Relaxed point defects in AlLiCd2Zn2S6 (P1)

Each is one defect in a periodic cell, named by the atoms that it adds and removes. Nearby atoms may have rearranged, and its site needn't be the most stable one. Unless it was free, the lattice is the bulk crystal's, which may come from another functional.

P in place of one S atom (Al6Cd12Li6PS35Zn12, charge +1), relaxed in r2SCAN+rVV10:
72
Lattice="-0.0061 11.7779 -0.0058 -0.0008 -0.0062 12.7023 10.1653 5.8806 6.3477" pbc="T T T"
S 3.176 5.897 2.262
S 0.084 3.78 2.438
S 3.465 9.661 2.405
S 3.501 2.107 2.561
S 0.012 8.04 2.676
Cd 2.287 11.734 3.139
Zn 2.238 3.946 3.202
Zn 2.28 7.876 3.187
S 2.245 4.083 5.538
S 2.387 7.753 5.53
S 5.645 10.002 5.512
S 5.873 13.68 5.496
S 5.494 5.793 5.684
S 2.301 11.705 5.721
S 8.905 11.685 5.78
Li 0.022 3.764 6.339
Al 3.365 5.875 6.314
Cd 6.777 7.891 6.319
Al 6.735 11.783 6.316
Cd 3.538 2.071 6.393
Li 3.451 9.732 6.408
Li 10.157 9.738 6.422
Li 6.818 15.702 6.369
Cd 0.162 7.355 6.529
Al 0.289 11.9 6.538
Cd 10.113 13.82 6.459
S 10.088 5.914 8.502
S 3.196 5.888 8.6
S 6.579 11.779 8.604
S 0.072 3.77 8.689
S 6.832 15.6 8.732
S 6.836 7.967 8.837
S 3.47 9.627 8.752
S 3.493 2.107 8.92
S 0.034 7.943 8.923
Cd 8.995 11.711 9.44
Zn 8.98 15.868 9.422
Zn 2.207 3.942 9.539
Cd 5.608 5.857 9.534
Zn 9.088 7.823 9.457
Zn 5.617 9.81 9.536
Zn 2.29 7.857 9.582
Cd 2.399 11.702 9.595
Zn 5.724 13.773 9.555
P 8.877 7.146 11.688
S 8.823 16.702 11.696
S 2.181 4.081 11.866
S 2.303 7.769 11.905
S 5.581 9.982 11.868
S 5.852 13.668 11.882
S 8.819 11.502 11.997
S 5.369 5.804 12.065
S 2.177 11.723 12.099
Al 0.007 0.027 12.585
Cd 3.451 2.068 12.725
Li 6.741 3.978 12.702
Al 3.237 5.886 12.665
Cd 6.692 7.883 12.748
Li 3.364 9.748 12.748
Al 6.686 11.747 12.676
S 6.627 11.765 14.961
S 6.873 15.578 15.039
S 10.124 5.873 15.086
S 6.837 7.959 15.271
Cd 5.609 5.807 15.837
Zn 9.076 7.866 15.887
Zn 5.606 9.83 15.894
Zn 5.735 13.766 15.872
Zn 8.979 15.719 15.881
Cd 9.01 11.641 15.953
S 9.173 7.765 18.198
S 9.043 15.888 18.196

P in place of one S atom (Al6Cd12Li6PS35Zn12, charge +3), relaxed in r2SCAN+rVV10:
72
Lattice="-0.0061 11.7779 -0.0058 -0.0008 -0.0062 12.7023 10.1653 5.8806 6.3477" pbc="T T T"
Cd -0.005 8.018 0.029
Al 0.005 0.028 0.224
S 3.285 5.906 2.244
S 3.506 9.564 2.317
S 0.064 11.402 2.444
S 3.461 2.03 2.53
S 0.081 7.726 2.554
Zn 2.315 7.832 3.233
Cd 2.5 11.577 3.305
Zn 2.853 3.999 3.376
S 5.557 10.126 5.417
S 2.237 4.115 5.538
S 2.406 7.779 5.543
S 5.772 13.735 5.465
S 5.498 5.766 5.674
S 2.145 11.72 5.783
S 8.866 11.776 5.761
Cd 6.447 7.972 6.188
Al 3.354 5.923 6.321
Al 6.69 11.868 6.262
Cd 3.44 2.029 6.42
Cd -0.003 7.766 6.356
Li 3.374 9.793 6.396
Al 0.004 11.664 6.383
Li 6.83 15.674 6.365
Li 0.025 3.927 6.497
S 9.128 8.034 6.452
P 8.806 8.883 8.41
S 6.479 11.869 8.54
S 3.333 5.954 8.614
S 3.391 9.7 8.74
S 6.942 15.571 8.711
S 6.805 8.191 8.803
S 3.464 2.133 8.931
S 0.085 8.006 8.891
S 0.115 3.922 8.96
Cd 8.873 11.535 9.314
Cd 5.737 5.772 9.539
Zn 5.472 10.021 9.535
Zn 5.689 13.851 9.539
Zn 2.379 4.034 9.579
Zn 2.302 7.875 9.577
Cd 2.283 11.761 9.581
Zn 9.018 15.425 9.646
Zn 9.544 7.331 9.888
S 5.571 10.051 11.841
S 5.851 13.7 11.846
S 2.297 4.138 11.908
S 2.38 7.806 11.89
S 8.895 11.575 11.904
S 9.051 15.788 11.93
S 5.53 5.844 12.05
S 9.203 7.699 12.061
S 2.059 11.847 12.106
Al 3.364 5.95 12.635
Al 6.764 11.797 12.577
Cd 3.494 2.065 12.69
Cd 6.688 7.976 12.679
Li 3.325 9.863 12.683
Li 6.815 15.695 12.733
S 6.617 11.789 14.873
S 10.054 5.854 15.017
S 6.897 15.549 15.079
Zn 9.122 7.904 15.265
S 6.884 7.995 15.26
Cd 5.73 5.814 15.821
Zn 5.62 9.88 15.802
Zn 5.721 13.75 15.846
Cd 8.917 11.889 15.913
Zn 9.004 15.717 15.939
Li 10.143 9.848 17.891
S 9.034 16.036 18.257

P in place of one S atom (Al6Cd12Li6PS35Zn12, charge +2, atomic moments summing to 0.6 μB), relaxed in r2SCAN+rVV10:
72
Lattice="-0.0061 11.7779 -0.0058 -0.0008 -0.0062 12.7023 10.1653 5.8806 6.3477" pbc="T T T"
Li 0.01 3.898 0.04
Cd 0.03 7.915 0.092
S 3.069 6.056 2.218
P 3.758 2.549 2.422
S 0.064 3.8 2.389
S 3.559 9.701 2.352
S 0.042 8.052 2.606
Zn 2.161 4.118 3.179
Zn 2.269 8.009 3.219
Cd 2.265 11.601 3.188
S 2.239 4.153 5.507
S 2.428 7.815 5.531
S 5.68 9.942 5.516
S 5.774 13.57 5.565
S 5.499 5.788 5.731
S 2.148 11.756 5.684
S 8.915 11.715 5.762
Al 3.343 5.926 6.322
Al 10.143 5.924 6.341
Cd 0.02 7.922 6.284
Li 6.773 15.639 6.326
Cd 3.378 2.096 6.41
Li 0.024 3.895 6.389
Cd 6.803 7.86 6.418
Li 3.442 9.815 6.37
Al 6.764 11.71 6.359
S 3.24 5.88 8.609
S 10.071 5.93 8.634
S 6.638 11.739 8.628
S 0.104 3.746 8.747
S 3.49 9.671 8.725
S 6.878 15.581 8.696
S 0.078 7.925 8.84
S 3.518 2.12 8.928
S 6.865 7.933 8.936
Zn 2.231 3.961 9.549
Cd 5.64 5.796 9.548
Zn 2.342 7.852 9.502
Zn 5.629 9.8 9.54
Cd 2.368 11.739 9.515
Cd 9.05 11.733 9.528
Zn 5.771 13.748 9.495
Zn 9.093 7.892 9.58
Zn 8.973 15.787 9.57
S 2.367 7.785 11.826
S 5.834 13.594 11.83
S 2.239 4.117 11.886
S 9.193 7.775 11.899
S 5.651 9.951 11.861
S 8.986 15.909 11.917
S 5.478 5.789 12.098
S 2.12 11.665 12.075
S 8.932 11.686 12.066
Cd 3.42 1.986 12.501
Al 3.316 5.938 12.645
Al 10.151 5.907 12.636
Al 6.776 11.72 12.61
Cd 6.798 7.87 12.703
Li 3.428 9.745 12.69
Li 6.713 15.623 12.662
S 10.08 5.91 14.948
S 6.753 11.578 14.922
S 5.626 3.506 15.016
S 6.889 7.823 15.246
Cd 5.388 5.948 15.941
Zn 9.114 7.847 15.942
Zn 5.692 9.689 15.908
Cd 9.123 11.65 15.959
Zn 5.666 13.16 16.064
Zn 9.655 15.765 16.06
S 9.042 15.888 18.217
S 9.185 7.764 18.253

P in place of one S atom (Al12Cd24Li12PS71Zn24, charge -1), relaxed in r2SCAN+rVV10:
144
Lattice="13.5587 -0.0039 -6.352 -6.7727 -11.7713 -6.345 -6.7849 11.7846 -6.3565" pbc="T T T"
S -0.149 -0.008 -16.804
Zn 2.324 -3.911 -15.858
Zn -1.153 -1.921 -15.873
Cd -4.517 -0.061 -15.882
Cd 2.33 0.004 -15.898
Zn -1.052 1.976 -15.881
Zn 2.234 3.907 -15.866
S -7.778 1.879 -13.562
S 5.797 -9.899 -13.526
S 2.259 -7.668 -13.528
S -4.384 -4 -13.523
S 2.398 -4.013 -13.523
S -7.919 -1.761 -13.536
S -1.146 -1.775 -13.538
S 5.652 -1.769 -13.54
S -0.997 1.874 -13.537
S 5.833 1.89 -13.501
S -4.536 4.117 -13.532
S 2.211 4.155 -13.504
S 2.391 7.792 -13.533
S 5.629 10.004 -13.542
S -11.454 -0.058 -13.372
S 5.486 5.825 -13.351
S -1.272 -5.952 -13.339
S 5.505 -5.963 -13.331
S -4.666 -0.071 -13.34
S 2.101 -0.105 -13.303
S -1.292 5.83 -13.328
Cd 3.394 2.028 -12.793
Cd 3.418 -9.754 -12.669
Al 3.351 -5.877 -12.737
Cd 0.01 -3.853 -12.683
Cd 6.79 -3.862 -12.685
Cd -6.775 -3.841 -12.67
Li -10.165 -1.963 -12.67
Li -3.378 -1.988 -12.677
Li 3.414 -2.002 -12.679
Al -6.825 0.036 -12.741
Al -0.041 0.01 -12.742
Cd -3.385 2.023 -12.685
Li -6.788 3.878 -12.673
Li -0.013 3.894 -12.677
Li 6.795 3.915 -12.682
Al 3.333 5.915 -12.743
Cd 6.775 7.913 -12.695
Li 3.397 9.795 -12.681
Cd -10.163 2.038 -12.563
S -3.54 -5.885 -10.457
S -6.906 0.003 -10.451
S 3.228 -5.886 -10.445
S -0.162 -0.003 -10.443
S 6.633 -0.003 -10.441
S -3.531 5.906 -10.447
S 3.237 5.9 -10.445
S 0.094 -7.996 -10.325
S 6.843 -7.97 -10.301
S -10.088 -2.121 -10.307
S -3.296 -2.109 -10.314
S 3.479 -2.116 -10.309
S -6.645 3.785 -10.31
S 0.085 3.783 -10.311
S 6.873 3.785 -10.315
S 3.47 9.67 -10.317
S 3.471 2.091 -10.206
S 6.856 7.971 -10.155
S 3.471 -9.694 -10.136
S -6.701 -3.801 -10.139
S 0.073 -3.81 -10.145
S 6.854 -3.8 -10.146
P -10.083 2.11 -10.108
S -3.305 2.088 -10.146
S 0.077 7.982 -10.15
Cd 2.268 -0.052 -9.579
Cd -7.942 5.774 -9.559
Zn -1.068 -9.802 -9.514
Zn -4.545 -7.825 -9.519
Zn 2.23 -7.829 -9.509
Cd -7.895 -5.957 -9.526
Cd -1.132 -5.97 -9.525
Cd 5.643 -5.951 -9.521
Zn -4.462 -3.91 -9.511
Zn 2.31 -3.914 -9.506
Zn 9.099 -3.906 -9.514
Zn -7.949 -1.914 -9.53
Zn -1.16 -1.94 -9.512
Zn 5.62 -1.936 -9.516
Cd -4.521 -0.068 -9.536
Cd 9.044 -0.065 -9.532
Zn -7.896 2.004 -9.516
Zn -1.072 1.974 -9.512
Zn 5.695 1.979 -9.535
Zn 2.239 3.946 -9.541
Zn 9.011 3.949 -9.515
Zn -4.53 3.966 -9.509
Cd -1.121 5.828 -9.535
Cd 5.651 5.824 -9.544
Zn -4.474 7.874 -9.51
Zn 2.314 7.871 -9.511
Zn -1.172 9.847 -9.518
S -4.523 -7.662 -7.212
S -4.38 -4.002 -7.182
S 2.384 -4.008 -7.171
S -1.137 -1.779 -7.182
S 5.64 -1.779 -7.185
S -0.995 1.881 -7.179
S 5.786 1.875 -7.198
S -4.518 4.123 -7.178
S 2.253 4.118 -7.206
S -4.385 7.778 -7.176
S -1.286 -5.967 -6.981
S -4.652 -0.076 -6.982
S 2.108 -0.07 -7.017
S 8.89 -0.069 -6.985
S -1.275 5.828 -6.985
Al -3.45 -5.884 -6.387
Al 3.34 -5.875 -6.384
Al -6.81 0.021 -6.386
Al -0.041 0.012 -6.399
Al 6.735 0.01 -6.398
Cd 3.394 2.022 -6.358
Al -3.429 5.913 -6.388
Al 3.346 5.903 -6.402
Li -6.741 -7.884 -6.314
Cd -0.007 -3.878 -6.313
Cd 6.792 -3.869 -6.329
Li -3.373 -1.999 -6.325
Li 3.396 -1.992 -6.339
Cd -3.388 2.024 -6.33
Li 0.014 3.898 -6.344
Li 6.787 3.89 -6.344
S -3.565 -5.864 -4.098
S -0.152 -0.005 -4.108
S 6.627 -0.009 -4.108
S -3.539 5.882 -4.096
S -3.297 -2.094 -3.96
S 3.476 -2.113 -3.976
S 0.084 3.776 -3.982
S 0.069 -3.825 -3.779
S -3.307 2.087 -3.795
S 3.468 2.083 -3.831
Zn -1.154 -1.944 -3.16
Cd 2.265 -0.066 -3.187
Zn -1.064 1.972 -3.158
Al -0.03 0.004 -0.038

P in place of one S atom (Al12Cd24Li12PS71Zn24, atomic moments summing to 0.5 μB), relaxed in r2SCAN+rVV10:
144
Lattice="13.5587 -0.0039 -6.352 -6.7727 -11.7713 -6.345 -6.7849 11.7846 -6.3565" pbc="T T T"
S -0.157 0.019 -16.816
Cd 2.285 -0.103 -16.003
Zn 2.323 -3.92 -15.857
Zn -1.152 -1.922 -15.867
Cd -4.52 -0.051 -15.888
Zn -1.067 2.01 -15.87
Zn 2.237 3.986 -15.865
S 5.79 -9.892 -13.529
S 2.252 -7.648 -13.525
S -4.373 -3.989 -13.515
S 2.404 -3.987 -13.526
S -7.911 -1.764 -13.53
S -1.118 -1.755 -13.54
S 5.651 -1.765 -13.527
S -7.832 1.88 -13.498
S -1 1.901 -13.536
S 5.838 1.897 -13.465
S -4.546 4.125 -13.529
S 2.226 4.152 -13.514
S 2.384 7.797 -13.526
S 5.602 9.994 -13.543
S -11.49 -0.13 -13.393
S 2.136 -0.008 -13.427
S 5.502 -5.953 -13.334
S -1.27 -5.948 -13.328
S -4.68 -0.05 -13.342
S -1.295 5.836 -13.328
S 5.487 5.825 -13.34
Al -0.02 0.043 -12.772
Cd 3.402 -9.737 -12.676
Li 0.015 -7.874 -12.664
Li 6.796 -7.878 -12.667
Al 3.35 -5.86 -12.737
Cd -6.767 -3.852 -12.675
Cd 0.013 -3.854 -12.682
Cd 6.788 -3.863 -12.676
Li -3.368 -1.967 -12.686
Li 3.398 -1.952 -12.698
Al -6.83 0.029 -12.722
Al 6.76 0.008 -12.716
Cd -10.26 1.939 -12.653
Cd -3.39 2.037 -12.681
Cd 3.424 2.079 -12.688
Li -6.79 3.887 -12.668
Li -0.007 3.913 -12.676
Li 6.806 3.93 -12.663
Al 3.335 5.928 -12.736
Cd 6.775 7.916 -12.696
Li 3.378 9.801 -12.672
S -0.13 0.01 -10.471
S -3.534 -5.894 -10.439
S 3.229 -5.879 -10.445
S -6.898 0 -10.426
S 6.637 0.001 -10.426
S -3.551 5.893 -10.447
S 3.243 5.907 -10.441
S 0.088 -8.006 -10.295
S 6.861 -7.96 -10.302
S -10.04 -2.142 -10.335
S -3.288 -2.111 -10.321
S 3.476 -2.094 -10.323
S -6.688 3.77 -10.295
S 0.089 3.794 -10.314
S 6.869 3.793 -10.305
S 3.476 9.682 -10.311
S 6.862 7.982 -10.157
S 3.475 -9.684 -10.143
S -6.688 -3.809 -10.14
S 0.08 -3.803 -10.148
S 6.852 -3.792 -10.14
S -3.305 2.087 -10.144
S 3.47 2.098 -10.149
P -10.046 2.161 -10.106
S 0.081 7.981 -10.145
Zn -1.082 -9.803 -9.481
Zn -4.545 -7.828 -9.498
Zn 2.232 -7.82 -9.505
Cd -7.897 -5.958 -9.527
Cd -1.119 -5.958 -9.525
Cd 5.64 -5.941 -9.52
Zn -4.449 -3.913 -9.508
Zn 2.316 -3.899 -9.511
Zn 9.091 -3.884 -9.502
Zn -7.906 -1.93 -9.505
Zn -1.148 -1.927 -9.527
Zn 5.615 -1.928 -9.509
Cd -4.492 -0.076 -9.522
Cd 2.272 -0.053 -9.528
Cd 9.05 -0.06 -9.52
Zn -1.063 1.982 -9.519
Zn 5.709 1.984 -9.512
Zn -4.545 3.953 -9.507
Zn 2.231 3.967 -9.518
Zn 9.008 3.955 -9.508
Cd -7.916 5.812 -9.538
Cd -1.134 5.83 -9.538
Cd 5.654 5.831 -9.53
Zn -4.473 7.869 -9.516
Zn 2.318 7.877 -9.501
Zn -1.163 9.846 -9.515
Zn -7.846 1.959 -9.437
S -4.52 -7.681 -7.167
S -4.383 -4.012 -7.177
S 2.392 -3.999 -7.178
S -1.135 -1.77 -7.197
S 5.636 -1.767 -7.179
S -0.995 1.887 -7.185
S 5.785 1.888 -7.178
S -4.522 4.117 -7.178
S 2.251 4.126 -7.188
S -4.394 7.767 -7.184
S -1.277 -5.959 -6.976
S -4.649 -0.079 -6.973
S 2.11 -0.063 -6.983
S 8.886 -0.059 -6.975
S -1.278 5.826 -6.99
Al -3.433 -5.878 -6.381
Al 3.336 -5.869 -6.385
Al -0.048 0.018 -6.398
Al 6.731 0.021 -6.385
Al 13.489 -0.005 -6.411
Al -3.43 5.907 -6.393
Al 3.348 5.91 -6.389
Li -3.377 9.77 -6.353
Cd 0.001 -3.861 -6.331
Cd 6.781 -3.858 -6.324
Li -3.368 -2.003 -6.33
Li 3.398 -1.99 -6.333
Cd -3.384 2.023 -6.328
Cd 3.396 2.035 -6.341
Li 0.012 3.9 -6.335
S -3.546 -5.844 -4.088
S -0.164 -0.005 -4.106
S 6.621 0.001 -4.09
S -3.539 5.887 -4.098
S -3.304 -2.088 -3.966
S 3.487 -2.124 -3.972
S 0.091 3.777 -3.968
S 0.074 -3.809 -3.794
S -3.312 2.094 -3.793
S 3.462 2.079 -3.805
Zn -1.165 -1.943 -3.164
Cd 2.26 -0.081 -3.234
Zn -1.072 1.977 -3.163
